Relaxed structures from a DFT study of NH on Se's site in free-standing monolayer 2H-WSe2

They can include metastable forms and reference structures, such as a clean host or a free molecule. Learned potentials proposed many of the starting structures, and made any amorphous part.

A slab (HNSe71W36, charge +2), relaxed in r2SCAN+rVV10:
109
Lattice="19.7951 0 0 -9.8975 17.143 0 0 0 19" pbc="T T F"
Se 0.025 1.917 7.664
Se 3.326 1.906 7.935
Se 16.447 1.928 7.919
Se -1.652 4.767 7.94
Se 1.663 4.776 7.94
Se 8.25 16.136 7.933
Se 4.925 16.177 7.95
Se 6.612 1.901 7.987
Se 9.895 1.907 7.993
Se 13.175 1.902 7.977
Se 4.961 4.767 7.982
Se 8.253 4.763 7.997
Se 11.542 4.765 7.998
Se 14.834 4.774 7.98
Se -3.301 7.623 7.987
Se 0.002 7.638 7.965
Se 3.305 7.628 7.986
Se 6.601 7.618 7.995
Se 9.898 7.618 8.005
Se 13.196 7.621 7.996
Se -4.95 10.474 7.999
Se -1.649 10.481 7.99
Se 1.651 10.481 7.988
Se 4.95 10.471 7.995
Se 8.251 10.467 8.001
Se 11.549 10.468 8
Se -6.586 13.323 7.982
Se -3.295 13.328 7.992
Se 0 13.333 7.99
Se 3.296 13.328 7.991
Se 6.582 13.31 7.972
Se 9.902 13.321 7.983
Se -8.244 16.179 7.951
Se -4.931 16.183 7.966
Se -1.642 16.187 7.988
Se 1.643 16.188 7.989
H 18.108 0.934 9.422
W -1.535 2.801 9.54
W 1.579 2.804 9.538
W 3.299 0.005 9.608
W 0.018 0.152 9.555
W 4.942 2.856 9.632
W 14.83 2.863 9.628
W -3.279 5.7 9.633
W 0.003 5.712 9.608
W 3.287 5.705 9.632
W -1.646 8.566 9.648
W 1.649 8.569 9.648
W -8.233 14.287 9.636
W -4.952 14.293 9.649
W 4.957 14.294 9.644
W 8.229 14.256 9.631
W -3.298 17.138 9.649
W 3.306 17.141 9.644
W 6.574 17.131 9.598
W 9.898 0.003 9.658
W 8.248 2.857 9.661
W 11.547 2.854 9.66
W 6.599 5.712 9.66
W 9.896 5.713 9.669
W 13.198 5.715 9.66
W 4.952 8.569 9.661
W 8.243 8.566 9.669
W 11.553 8.568 9.67
W 14.848 8.566 9.663
W -3.297 11.425 9.661
W 0.002 11.429 9.658
W 3.3 11.424 9.659
W 6.6 11.428 9.661
W 9.901 11.434 9.662
W 13.192 11.431 9.663
W -1.648 14.286 9.658
W 1.65 14.285 9.656
N 0.036 1.928 10.444
Se 3.234 1.91 11.255
Se 6.583 1.9 11.312
Se 9.897 1.904 11.329
Se 13.208 1.9 11.315
Se 16.542 1.919 11.257
Se -1.603 4.689 11.257
Se 1.618 4.696 11.251
Se 4.933 4.751 11.306
Se 8.243 4.758 11.332
Se 11.551 4.758 11.33
Se 14.863 4.752 11.306
Se -3.284 7.599 11.314
Se 0.003 7.598 11.305
Se 3.29 7.605 11.312
Se 6.592 7.612 11.334
Se 9.898 7.617 11.336
Se 13.205 7.614 11.335
Se -4.948 10.475 11.328
Se -1.645 10.469 11.323
Se 1.649 10.47 11.323
Se 4.948 10.474 11.328
Se 8.25 10.478 11.329
Se 11.548 10.478 11.333
Se -6.598 13.348 11.322
Se -3.302 13.337 11.322
Se 0.002 13.334 11.326
Se 3.306 13.337 11.317
Se 6.594 13.338 11.322
Se 9.898 13.354 11.308
Se -4.963 16.204 11.306
Se -1.651 16.192 11.324
Se 1.656 16.192 11.319
Se 4.962 16.2 11.309
Se 8.282 16.219 11.252
Se -8.281 16.254 11.255

A slab (HNSe71W36, charge +2), relaxed in r2SCAN+rVV10:
109
Lattice="19.7951 0 0 -9.8975 17.143 0 0 0 19" pbc="T T F"
Se 0.004 1.902 7.578
Se 3.302 1.909 7.738
Se 16.494 1.914 7.738
Se -1.659 4.761 7.739
Se 1.66 4.768 7.739
Se -8.247 16.187 7.738
Se 8.247 16.181 7.738
Se 6.6 1.913 7.789
Se 9.902 1.904 7.802
Se 13.194 1.907 7.789
Se 4.958 4.76 7.783
Se 8.246 4.762 7.804
Se 11.549 4.767 7.804
Se 14.847 4.761 7.783
Se -3.3 7.621 7.789
Se 0.005 7.625 7.768
Se 3.299 7.616 7.788
Se 6.603 7.623 7.804
Se 9.902 7.615 7.809
Se 13.192 7.618 7.804
Se -4.947 10.471 7.802
Se -1.655 10.476 7.794
Se 1.654 10.481 7.794
Se 4.956 10.471 7.801
Se 8.246 10.473 7.804
Se 11.549 10.478 7.804
Se -6.605 13.33 7.789
Se -3.297 13.336 7.794
Se 0.004 13.33 7.796
Se 3.296 13.33 7.794
Se 6.604 13.336 7.788
Se 9.902 13.324 7.783
Se -4.938 16.183 7.772
Se -1.651 16.191 7.794
Se 1.65 16.196 7.794
Se 4.946 16.182 7.769
W -0.002 0.082 9.349
W 1.574 2.818 9.35
W 3.291 0.007 9.412
W 16.508 0.014 9.409
W -1.566 2.81 9.351
W 14.868 2.85 9.44
W 4.922 2.85 9.44
W -3.285 5.701 9.44
W -0.004 5.696 9.409
W 3.295 5.694 9.44
W -8.258 14.312 9.44
W 8.265 14.303 9.44
W 6.589 0.009 9.453
W 13.214 -0.001 9.452
W 8.248 2.854 9.467
W 11.554 2.863 9.467
W 6.593 5.717 9.466
W 9.894 5.708 9.475
W 13.21 5.708 9.467
W -1.638 8.56 9.452
W 1.646 8.568 9.451
W 4.941 8.561 9.467
W 8.254 8.57 9.475
W 11.548 8.578 9.475
W 14.847 8.561 9.467
W -6.593 11.433 9.467
W -3.3 11.435 9.464
W -0.004 11.421 9.461
W 3.308 11.426 9.464
W 6.601 11.441 9.466
W 9.894 11.43 9.466
W -4.959 14.287 9.453
W -1.644 14.285 9.462
W 1.652 14.294 9.462
W 4.952 14.288 9.452
W -0.004 17.138 9.464
N 0.008 1.897 10.407
Se 3.208 1.907 11.071
Se 6.572 1.909 11.121
Se 9.902 1.901 11.133
Se 13.223 1.903 11.12
Se 16.587 1.911 11.07
Se -1.61 4.683 11.069
Se 1.612 4.689 11.068
Se 4.93 4.745 11.118
Se 14.875 4.744 11.117
Se 8.237 4.756 11.138
Se 11.558 4.762 11.138
Se -3.282 7.598 11.12
Se 0.005 7.582 11.106
Se 3.282 7.593 11.12
Se 6.593 7.619 11.137
Se 9.902 7.615 11.143
Se 13.201 7.613 11.138
Se -4.944 10.473 11.133
Se -1.652 10.464 11.126
Se 1.651 10.47 11.126
Se 4.953 10.473 11.132
Se 8.245 10.483 11.137
Se 11.549 10.489 11.137
Se -3.305 13.344 11.127
Se 0.005 13.33 11.128
Se 3.304 13.338 11.126
Se -6.617 13.357 11.121
Se 6.615 13.362 11.12
Se 9.902 13.356 11.117
Se -4.974 16.204 11.106
Se -1.662 16.193 11.127
Se 1.662 16.199 11.126
Se 4.982 16.203 11.106
Se -8.293 16.268 11.07
Se 8.292 16.262 11.067
H 0.01 1.897 11.422

A slab (HNSe71W36), relaxed in r2SCAN+rVV10:
109
Lattice="19.7951 0 0 -9.8975 17.143 0 0 0 19" pbc="T T F"
Se 0.003 1.904 7.58
Se 3.305 1.909 7.742
Se 16.493 1.909 7.74
Se -1.655 4.763 7.74
Se 1.657 4.763 7.742
Se -8.248 16.183 7.743
Se 8.251 16.183 7.741
Se 6.597 1.907 7.789
Se 9.898 1.907 7.798
Se 13.199 1.908 7.787
Se 4.953 4.763 7.784
Se 8.249 4.762 7.8
Se 11.547 4.762 7.799
Se 14.844 4.763 7.782
Se -3.3 7.616 7.787
Se 0.001 7.627 7.769
Se 3.302 7.615 7.788
Se 6.6 7.618 7.8
Se 9.898 7.619 7.803
Se 13.197 7.619 7.799
Se -4.95 10.475 7.798
Se -1.651 10.477 7.791
Se 1.652 10.476 7.791
Se 4.952 10.474 7.797
Se 8.249 10.475 7.8
Se 11.548 10.476 7.8
Se -6.601 13.333 7.789
Se -3.299 13.331 7.792
Se 0.001 13.333 7.793
Se 3.3 13.331 7.791
Se 6.603 13.332 7.787
Se 9.899 13.329 7.783
Se -4.94 16.186 7.77
Se -1.648 16.191 7.792
Se 1.649 16.191 7.791
Se 4.942 16.185 7.768
W -1.573 2.813 9.35
W 3.289 0.006 9.41
W 6.591 0.001 9.449
W 13.206 0.001 9.448
W 16.508 0.006 9.408
W 0.001 0.087 9.351
W 1.575 2.812 9.352
W 4.927 2.856 9.439
W 14.87 2.855 9.437
W -3.286 5.695 9.437
W 0 5.701 9.409
W 3.288 5.694 9.439
W -1.646 8.563 9.448
W 1.647 8.563 9.448
W -8.257 14.305 9.439
W -4.954 14.292 9.45
W 4.955 14.292 9.448
W 8.259 14.305 9.438
W 9.898 0.001 9.459
W 8.243 2.856 9.462
W 11.555 2.856 9.46
W 6.594 5.71 9.461
W 9.898 5.713 9.467
W 13.203 5.711 9.46
W -4.944 8.566 9.461
W 4.946 8.566 9.461
W 8.248 8.572 9.467
W 11.549 8.572 9.467
W -6.599 11.434 9.462
W -3.299 11.427 9.459
W 0.001 11.426 9.456
W 3.301 11.428 9.458
W 6.601 11.434 9.461
W 9.898 11.435 9.461
W -1.65 14.286 9.457
W 1.652 14.286 9.456
N 0 1.904 10.405
Se 3.214 1.908 11.067
Se 6.573 1.905 11.114
Se 9.899 1.904 11.125
Se 13.225 1.905 11.112
Se 16.583 1.907 11.064
Se -1.609 4.686 11.065
Se 1.609 4.685 11.065
Se 4.929 4.75 11.113
Se 14.868 4.749 11.111
Se 8.243 4.758 11.128
Se 11.555 4.758 11.127
Se -3.285 7.595 11.113
Se 0.001 7.588 11.1
Se 3.287 7.595 11.113
Se 6.593 7.615 11.128
Se 9.899 7.619 11.132
Se 13.204 7.615 11.127
Se -4.947 10.475 11.125
Se -1.648 10.466 11.118
Se 1.65 10.467 11.118
Se 4.949 10.476 11.124
Se 8.249 10.483 11.128
Se 11.548 10.483 11.128
Se -3.305 13.338 11.119
Se 0.001 13.333 11.121
Se 3.308 13.338 11.118
Se -6.611 13.356 11.114
Se 6.613 13.356 11.113
Se 9.898 13.357 11.113
Se -4.974 16.205 11.102
Se -1.656 16.194 11.119
Se 1.659 16.194 11.118
Se 4.976 16.205 11.1
Se -8.293 16.263 11.065
Se 8.294 16.263 11.065
H -0.002 1.903 11.42

A slab (HNSe71W36), relaxed in r2SCAN+rVV10:
109
Lattice="19.7951 0 0 -9.8975 17.143 0 0 0 19" pbc="T T F"
Se 0.026 1.919 7.665
Se 3.31 1.917 7.928
Se 16.467 1.937 7.917
Se -1.657 4.758 7.93
Se 1.667 4.763 7.928
Se 8.264 16.147 7.917
Se -8.255 16.184 7.93
Se 6.602 1.907 7.978
Se 9.896 1.908 7.995
Se 13.189 1.908 7.978
Se 4.963 4.768 7.971
Se 8.252 4.763 7.998
Se 11.543 4.764 7.999
Se 14.831 4.776 7.971
Se -3.299 7.617 7.982
Se 0.003 7.622 7.962
Se 3.304 7.618 7.978
Se 6.603 7.62 7.999
Se 9.899 7.618 8.005
Se 13.195 7.623 7.999
Se -4.95 10.474 7.998
Se -1.65 10.475 7.99
Se 1.652 10.475 7.99
Se 4.952 10.471 7.995
Se 8.249 10.469 8
Se 11.551 10.47 8
Se -6.599 13.332 7.982
Se -3.299 13.332 7.991
Se 0.001 13.332 7.991
Se 3.3 13.329 7.99
Se 6.6 13.323 7.978
Se 9.904 13.311 7.971
Se -4.944 16.189 7.962
Se -1.648 16.191 7.99
Se 1.648 16.191 7.989
Se 4.938 16.183 7.952
H 18.12 0.937 9.42
W 0.024 0.149 9.538
W -1.508 2.802 9.537
W 1.543 2.794 9.528
W 3.284 0.013 9.597
W 6.587 0.004 9.643
W 13.212 0.002 9.641
W 4.938 2.864 9.626
W 14.847 2.874 9.627
W 0.005 5.693 9.597
W 3.301 5.699 9.626
W 16.499 5.694 9.628
W -1.643 8.558 9.644
W 1.649 8.557 9.643
W -4.956 14.296 9.644
W 4.96 14.295 9.641
W 8.265 14.275 9.627
W 11.532 14.296 9.628
W 6.591 17.137 9.595
W 9.898 0.003 9.656
W 8.241 2.854 9.658
W 11.552 2.854 9.658
W 6.596 5.711 9.657
W 9.898 5.713 9.668
W 13.2 5.714 9.658
W -4.942 8.565 9.66
W 4.945 8.564 9.659
W 8.248 8.57 9.669
W 11.549 8.571 9.669
W -6.599 11.436 9.66
W -3.299 11.427 9.658
W 0.002 11.425 9.655
W 3.303 11.425 9.656
W 6.599 11.432 9.659
W 9.9 11.429 9.659
W -1.65 14.286 9.655
W 1.653 14.286 9.654
N 0.029 1.92 10.524
Se 3.208 1.92 11.249
Se 1.618 4.673 11.249
Se 6.568 1.905 11.31
Se 9.896 1.904 11.323
Se 13.223 1.905 11.31
Se 16.57 1.926 11.258
Se -1.605 4.674 11.255
Se 4.93 4.75 11.305
Se 8.241 4.756 11.327
Se 11.554 4.757 11.327
Se 14.865 4.755 11.307
Se -3.281 7.589 11.309
Se 0.004 7.576 11.293
Se 3.286 7.59 11.31
Se 6.592 7.613 11.327
Se 9.898 7.618 11.335
Se 13.205 7.616 11.329
Se -4.947 10.476 11.323
Se -1.646 10.462 11.315
Se 1.65 10.462 11.315
Se 4.949 10.473 11.323
Se 8.248 10.482 11.328
Se 11.55 10.483 11.329
Se -3.308 13.341 11.316
Se 0.002 13.333 11.319
Se 3.311 13.339 11.313
Se -6.614 13.362 11.31
Se 6.614 13.354 11.31
Se 9.902 13.35 11.308
Se -4.983 16.213 11.293
Se -1.66 16.196 11.315
Se 1.662 16.196 11.313
Se 4.977 16.205 11.298
Se 8.304 16.241 11.259
Se -8.301 16.271 11.255

A slab (HNSe71W36, charge +1, net moment 1 μB), relaxed in r2SCAN+rVV10:
109
Lattice="19.7951 0 0 -9.8975 17.143 0 0 0 19" pbc="T T F"
Se 0.025 1.917 7.669
Se 3.318 1.911 7.936
Se 16.457 1.932 7.914
Se -1.654 4.766 7.931
Se 1.665 4.773 7.936
Se 8.254 16.141 7.914
Se -8.245 16.182 7.931
Se 4.931 16.178 7.946
Se 6.609 1.903 7.977
Se 9.896 1.907 7.99
Se 13.181 1.905 7.972
Se 4.959 4.766 7.975
Se 8.252 4.763 7.994
Se 11.544 4.765 7.994
Se 14.836 4.774 7.973
Se -3.3 7.622 7.981
Se 0.002 7.631 7.961
Se 3.305 7.627 7.977
Se 6.603 7.619 7.994
Se 9.899 7.618 8
Se 13.195 7.622 7.995
Se -4.95 10.474 7.995
Se -1.65 10.478 7.987
Se 1.651 10.478 7.986
Se 4.952 10.471 7.99
Se 8.25 10.47 7.994
Se 11.55 10.471 7.995
Se -6.595 13.329 7.981
Se -3.297 13.33 7.987
Se 0 13.332 7.987
Se 3.297 13.328 7.985
Se 6.592 13.317 7.972
Se 9.904 13.316 7.973
Se -4.937 16.184 7.961
Se -1.646 16.189 7.986
Se 1.645 16.189 7.984
H 18.114 0.933 9.42
W 0.019 0.131 9.536
W -1.526 2.806 9.536
W 1.558 2.803 9.539
W 3.292 0.005 9.601
W 6.593 0.001 9.642
W 13.208 0 9.638
W 4.946 2.855 9.628
W 14.839 2.864 9.624
W -3.286 5.699 9.628
W 0.002 5.703 9.601
W 3.297 5.711 9.628
W -1.644 8.563 9.644
W 1.649 8.564 9.642
W -8.254 14.302 9.628
W -4.952 14.293 9.644
W 4.956 14.293 9.638
W 8.251 14.273 9.624
W 6.583 17.132 9.591
W 9.898 0.003 9.653
W 8.245 2.856 9.656
W 11.55 2.856 9.655
W 6.596 5.711 9.655
W 9.898 5.713 9.664
W 13.2 5.715 9.655
W -4.945 8.565 9.658
W 4.948 8.567 9.656
W 8.248 8.57 9.664
W 11.549 8.571 9.665
W -6.601 11.433 9.658
W -3.299 11.427 9.656
W 0.001 11.427 9.653
W 3.303 11.425 9.653
W 6.6 11.429 9.655
W 9.901 11.429 9.655
W -1.649 14.285 9.653
W 1.651 14.285 9.65
N 0.036 1.924 10.474
Se 3.228 1.911 11.249
Se 1.621 4.694 11.248
Se 6.58 1.902 11.31
Se 9.898 1.904 11.321
Se 13.214 1.902 11.308
Se 16.554 1.92 11.253
Se -1.604 4.684 11.256
Se 4.931 4.75 11.303
Se 8.242 4.758 11.325
Se 11.553 4.758 11.324
Se 14.865 4.753 11.303
Se -3.283 7.596 11.309
Se 0.003 7.589 11.297
Se 3.289 7.603 11.31
Se 6.594 7.614 11.325
Se 9.898 7.618 11.331
Se 13.204 7.615 11.327
Se -4.947 10.475 11.322
Se -1.647 10.467 11.316
Se 1.65 10.467 11.314
Se 4.95 10.474 11.321
Se 8.249 10.481 11.325
Se 11.549 10.482 11.327
Se -3.305 13.338 11.316
Se 0.002 13.333 11.318
Se 3.308 13.338 11.311
Se 6.605 13.347 11.309
Se -6.609 13.357 11.309
Se 9.9 13.352 11.303
Se -4.972 16.206 11.297
Se -1.656 16.193 11.314
Se 1.659 16.194 11.311
Se 4.97 16.201 11.298
Se 8.291 16.23 11.253
Se -8.291 16.266 11.256

A slab (HNSe71W36, charge +1, net moment 1 μB), relaxed in r2SCAN+rVV10:
109
Lattice="19.7951 0 0 -9.8975 17.143 0 0 0 19" pbc="T T F"
Se 0.002 1.903 7.58
Se 3.302 1.91 7.74
Se 16.496 1.911 7.738
Se -1.656 4.763 7.739
Se 1.659 4.764 7.74
Se -8.247 16.186 7.74
Se 8.25 16.184 7.738
Se 6.598 1.91 7.785
Se 9.899 1.905 7.794
Se 13.198 1.909 7.783
Se 4.953 4.76 7.78
Se 8.247 4.763 7.796
Se 11.55 4.764 7.795
Se 14.846 4.761 7.779
Se -3.298 7.617 7.784
Se 0.002 7.624 7.766
Se 3.3 7.615 7.785
Se 6.602 7.62 7.796
Se 9.899 7.617 7.799
Se 13.195 7.619 7.795
Se -4.95 10.473 7.794
Se -1.653 10.477 7.788
Se 1.654 10.477 7.788
Se 4.953 10.472 7.794
Se 8.248 10.476 7.795
Se 11.55 10.477 7.796
Se -6.603 13.334 7.785
Se -3.298 13.333 7.789
Se 0.001 13.331 7.789
Se 3.299 13.332 7.787
Se 6.606 13.335 7.783
Se 9.9 13.328 7.779
Se -4.942 16.185 7.768
Se -1.65 16.193 7.788
Se 1.651 16.193 7.787
Se 4.945 16.185 7.766
W 0.001 0.084 9.35
W 3.29 0.009 9.41
W 6.588 0.004 9.447
W 13.21 0.002 9.445
W 16.508 0.009 9.407
W -1.569 2.813 9.351
W 1.573 2.815 9.351
W 4.925 2.852 9.437
W 14.871 2.852 9.435
W -3.287 5.697 9.436
W 0 5.698 9.408
W 3.291 5.696 9.437
W -1.642 8.563 9.446
W 1.645 8.564 9.446
W -8.259 14.308 9.437
W -4.955 14.289 9.447
W 4.956 14.289 9.445
W 8.262 14.306 9.436
W 8.245 2.857 9.459
W 11.553 2.858 9.458
W 6.592 5.713 9.458
W 9.898 5.71 9.463
W 13.207 5.711 9.457
W -4.944 8.563 9.458
W 4.945 8.563 9.458
W 8.251 8.572 9.464
W 11.548 8.574 9.463
W -6.597 11.436 9.459
W -3.301 11.43 9.456
W 0 11.423 9.454
W 3.305 11.428 9.456
W 6.6 11.437 9.458
W 9.898 11.432 9.458
W -1.648 14.288 9.454
W 1.651 14.289 9.453
W 0 17.14 9.456
N 0.002 1.9 10.405
Se 3.212 1.909 11.068
Se 6.575 1.907 11.114
Se 9.9 1.902 11.122
Se 13.223 1.905 11.112
Se 16.585 1.909 11.066
Se -1.611 4.687 11.066
Se 1.612 4.688 11.066
Se 4.93 4.748 11.112
Se 14.869 4.747 11.11
Se 8.241 4.759 11.127
Se 11.557 4.76 11.126
Se -3.283 7.597 11.112
Se 0.002 7.586 11.101
Se 3.285 7.596 11.113
Se 6.595 7.617 11.126
Se 9.899 7.616 11.129
Se 13.202 7.615 11.126
Se -4.947 10.473 11.123
Se -1.65 10.467 11.117
Se 1.652 10.468 11.117
Se 4.95 10.474 11.123
Se 8.247 10.484 11.126
Se 11.549 10.485 11.126
Se -3.304 13.34 11.118
Se 0.002 13.331 11.119
Se 3.306 13.339 11.117
Se -6.613 13.356 11.114
Se 6.615 13.358 11.112
Se 9.899 13.355 11.111
Se -4.974 16.203 11.102
Se -1.659 16.195 11.118
Se 1.661 16.196 11.117
Se 4.978 16.203 11.099
Se -8.292 16.264 11.067
Se 8.293 16.263 11.065
H 0.005 1.9 11.42

A slab (HNSe71W36), relaxed in HSE06:
109
Lattice="19.7233 0 0 -9.8616 17.0809 0 0 0 19" pbc="T T F"
Se -0.001 1.898 7.589
Se 3.293 1.904 7.744
Se 16.43 1.902 7.749
Se -1.652 4.747 7.748
Se 1.651 4.748 7.746
Se -8.22 16.125 7.745
Se 8.219 16.123 7.748
Se 6.576 1.902 7.795
Se 9.863 1.902 7.811
Se 13.149 1.901 7.8
Se 4.937 4.749 7.79
Se 8.222 4.747 7.814
Se 11.505 4.746 7.817
Se 14.787 4.748 7.794
Se -3.29 7.589 7.799
Se 0 7.602 7.778
Se 3.292 7.591 7.798
Se 6.578 7.593 7.815
Se 9.863 7.591 7.822
Se 13.147 7.592 7.816
Se -4.934 10.436 7.811
Se -1.645 10.439 7.803
Se 1.647 10.44 7.804
Se 4.935 10.437 7.813
Se 8.219 10.435 7.816
Se 11.505 10.435 7.815
Se -6.577 13.282 7.796
Se -3.286 13.281 7.801
Se 0.002 13.285 7.805
Se 3.288 13.282 7.805
Se 6.578 13.282 7.8
Se 9.861 13.278 7.792
Se -4.921 16.126 7.773
Se -1.64 16.132 7.801
Se 1.642 16.133 7.804
Se 4.921 16.126 7.78
W 3.277 0.006 9.407
W 16.447 0.006 9.413
W 0.001 0.086 9.352
W -1.569 2.803 9.353
W 1.569 2.804 9.351
W 4.909 2.846 9.438
W 14.815 2.846 9.444
W -3.275 5.674 9.443
W 0 5.681 9.411
W 3.276 5.674 9.44
W -8.228 14.254 9.439
W 8.229 14.253 9.443
W 6.566 0.001 9.45
W 9.862 0.001 9.467
W 13.158 0.001 9.456
W 8.212 2.846 9.469
W 11.512 2.846 9.472
W 6.569 5.69 9.469
W 9.862 5.692 9.481
W 13.155 5.69 9.473
W -4.926 8.535 9.471
W -1.64 8.532 9.455
W 1.641 8.532 9.455
W 4.928 8.535 9.471
W 8.218 8.541 9.481
W 11.507 8.541 9.481
W -6.576 11.393 9.469
W -3.288 11.386 9.466
W 0.001 11.385 9.465
W 3.289 11.386 9.469
W 6.578 11.393 9.472
W 9.862 11.394 9.471
W -4.936 14.241 9.451
W -1.645 14.235 9.463
W 1.646 14.235 9.466
W 4.937 14.24 9.457
N 0.001 1.898 10.401
Se 3.204 1.9 11.06
Se 6.545 1.897 11.112
Se 9.861 1.897 11.13
Se 13.178 1.898 11.118
Se 16.521 1.899 11.065
Se -1.603 4.671 11.065
Se 1.604 4.67 11.062
Se 4.908 4.73 11.112
Se 8.21 4.739 11.134
Se 11.513 4.74 11.137
Se 14.816 4.731 11.116
Se -3.272 7.566 11.117
Se 0.001 7.559 11.102
Se 3.274 7.566 11.115
Se 6.567 7.586 11.135
Se 9.862 7.591 11.143
Se 13.157 7.587 11.137
Se -4.93 10.44 11.129
Se -1.642 10.428 11.122
Se 1.643 10.428 11.123
Se 4.931 10.438 11.131
Se 8.219 10.447 11.136
Se 11.506 10.448 11.135
Se -6.588 13.311 11.113
Se -3.296 13.291 11.12
Se -0.001 13.285 11.125
Se 3.295 13.291 11.124
Se 6.59 13.31 11.118
Se 9.864 13.312 11.114
Se -4.958 16.148 11.098
Se -1.654 16.136 11.12
Se 1.652 16.136 11.123
Se 4.959 16.148 11.104
Se -8.26 16.204 11.061
Se 8.264 16.204 11.064
H -0.001 1.897 11.411

A slab (HNSe71W36, charge -1, net moment 1 μB), relaxed in r2SCAN+rVV10:
109
Lattice="19.7951 0 0 -9.8975 17.143 0 0 0 19" pbc="T T F"
Se 0 1.904 7.583
Se 16.489 1.909 7.75
Se -1.657 4.765 7.75
Se 3.308 1.909 7.752
Se 6.6 1.908 7.805
Se 9.897 1.907 7.819
Se 13.196 1.907 7.804
Se 1.659 4.767 7.751
Se 4.955 4.765 7.799
Se 8.25 4.762 7.823
Se 11.545 4.763 7.822
Se 14.841 4.764 7.801
Se -3.303 7.617 7.805
Se 0 7.629 7.785
Se 3.303 7.617 7.804
Se 6.601 7.62 7.822
Se 9.898 7.618 7.827
Se 13.195 7.619 7.823
Se -4.952 10.474 7.819
Se -1.651 10.477 7.812
Se 1.651 10.478 7.811
Se 4.951 10.473 7.82
Se 8.249 10.473 7.822
Se 11.547 10.474 7.823
Se -6.601 13.33 7.805
Se -3.299 13.331 7.812
Se -0.001 13.333 7.812
Se 3.299 13.33 7.811
Se 6.601 13.33 7.804
Se 9.897 13.326 7.801
Se -8.248 16.181 7.751
Se -4.94 16.185 7.786
Se -1.647 16.19 7.811
Se 1.647 16.191 7.811
Se 4.939 16.184 7.784
Se 8.248 16.18 7.751
W 3.285 0.007 9.417
W 16.507 0.006 9.416
W 0 0.088 9.354
W -1.573 2.812 9.353
W 1.572 2.812 9.354
W 4.928 2.855 9.45
W 14.869 2.851 9.449
W -3.283 5.695 9.45
W -0.001 5.699 9.416
W 3.288 5.696 9.449
W 8.256 14.305 9.449
W 6.59 0.002 9.463
W 9.897 0 9.476
W 13.207 0.002 9.462
W 8.24 2.855 9.479
W 11.555 2.854 9.479
W 6.592 5.71 9.479
W 9.898 5.714 9.488
W 13.202 5.71 9.478
W -4.943 8.567 9.479
W -1.647 8.561 9.463
W 1.648 8.562 9.463
W 4.944 8.564 9.479
W 8.248 8.571 9.488
W 11.547 8.571 9.488
W -6.599 11.435 9.48
W -3.301 11.427 9.477
W 0 11.427 9.474
W 3.299 11.427 9.476
W 6.602 11.436 9.479
W 9.897 11.434 9.479
W -8.257 14.306 9.451
W -4.956 14.291 9.463
W -1.65 14.286 9.474
W 1.65 14.285 9.474
W 4.956 14.291 9.462
N -0.001 1.904 10.403
Se 3.21 1.908 11.07
Se 6.569 1.904 11.127
Se 9.897 1.903 11.139
Se 13.227 1.903 11.126
Se 16.586 1.907 11.07
Se -1.607 4.681 11.071
Se 1.609 4.683 11.069
Se 4.924 4.748 11.123
Se 14.871 4.746 11.121
Se 8.241 4.756 11.144
Se 11.555 4.757 11.144
Se -3.284 7.592 11.126
Se 0 7.584 11.109
Se 3.284 7.592 11.126
Se 6.591 7.614 11.144
Se 13.205 7.613 11.144
Se -4.948 10.476 11.141
Se -1.648 10.464 11.132
Se 1.648 10.465 11.132
Se 4.948 10.476 11.138
Se 8.248 10.484 11.145
Se 11.548 10.485 11.144
Se -3.307 13.34 11.133
Se 0 13.333 11.136
Se 3.308 13.339 11.132
Se -6.613 13.358 11.127
Se 6.613 13.359 11.126
Se 9.896 13.361 11.122
Se -4.979 16.208 11.11
Se -1.659 16.194 11.133
Se 1.66 16.194 11.132
Se 4.978 16.207 11.11
Se -8.296 16.267 11.071
Se 8.296 16.265 11.069
Se 9.898 7.618 11.152
H 0 1.904 11.417
